Relaxed structures: K2NaP

In K2NaP, a fraction x of the Na atoms was replaced by Li. Every composition used one cell of 16 atoms with 4 of these sites, and the atoms and the lattice relaxed.

K2NaP (Cmcm), relaxed in PBEsol (VASP):
{"group": "Cmcm", "cell": {"a": 5.189, "b": 8.983, "c": 10.232}, "sites": [["K", "8f", 0, 0.3333, 0.5853], ["Na", "4c", 0, 0.0001, 0.25], ["P", "4c", 0, 0.3334, 0.25]]}

K8Na3LiP4 (Imm2), relaxed in r2SCAN (VASP):
{"group": "Imm2", "cell": {"a": 5.138, "b": 20.797, "c": 8.856}, "sites": [["K", "4d", 0, 0.082, 0.6617], ["K", "4d", 0, 0.1689, 0.3337], ["K", "4d", 0, 0.3327, 0.3318], ["K", "4d", 0, 0.4192, 0.6737], ["Li", "2b", 0, 0.5, 0.0119], ["Na", "2a", 0, 0, 0.9951], ["Na", "4d", 0, 0.2497, 0.9988], ["P", "2a", 0, 0, 0.3413], ["P", "2b", 0, 0.5, 0.3203], ["P", "4d", 0, 0.2513, 0.666]]}

K4NaLiP2 (C2/m), unstable to distortion according to a learned potential, relaxed in r2SCAN (VASP):
{"group": "C2/m", "cell": {"a": 22.724, "b": 5.062, "c": 8.686, "beta": 112.45}, "sites": [["K", "4i", 0.0437, 0, 0.7185], ["K", "4i", 0.044, 0.5, 0.2059], ["K", "4i", 0.2049, 0, 0.8771], ["K", "4i", 0.2073, 0.5, 0.3718], ["Li", "4i", 0.1253, 0, 0.1366], ["Na", "4i", 0.1245, 0.5, 0.6225], ["P", "4i", 0.1239, 0, 0.4454], ["P", "4i", 0.1262, 0.5, 0.9686]]}

K2LiP (Cmcm), relaxed in PBEsol (VASP) (doubtful):
{"group": "Cmcm", "cell": {"a": 4.796, "b": 8.304, "c": 10.853}, "sites": [["K", "8f", 0, 0.3333, 0.5924], ["Li", "4c", 0, 0, 0.75], ["P", "4c", 0, 0.3334, 0.25]]}

K2LiP (Cmcm), relaxed in MS1 (VASP):
{"group": "Cmcm", "cell": {"a": 4.828, "b": 8.361, "c": 11.107}, "sites": [["K", "8f", 0, 0.3333, 0.5937], ["Li", "4c", 0, 0, 0.75], ["P", "4c", 0, 0.3333, 0.25]]}
